Relaxed crystal structures

Ca2ScAlO5 (Ima2), relaxed in r2SCAN:
{"group": "Ima2", "cell": {"a": 14.306, "b": 5.757, "c": 5.531}, "sites": [["Ca", "8c", 0.112, 0.0262, 0.49], ["Sc", "4a", 0, 0, 0.0009], ["Al", "4b", 0.25, 0.9277, 0.9654], ["O", "8c", 0.9798, 0.2533, 0.2493], ["O", "8c", 0.1482, 0.0829, 0.0274], ["O", "4b", 0.25, 0.8366, 0.6475]]}

Ca2ScAlO5 (Pnma), relaxed in r2SCAN:
{"group": "Pnma", "cell": {"a": 5.549, "b": 14.405, "c": 5.709}, "sites": [["Ca", "8d", 0.4654, 0.1156, 0.023], ["Sc", "4a", 0, 0, 0], ["Al", "4c", 0.9665, 0.25, 0.9301], ["O", "8d", 0.3013, 0.9804, 0.2006], ["O", "8d", 0.0337, 0.1481, 0.0825], ["O", "4c", 0.6549, 0.25, 0.8317]]}
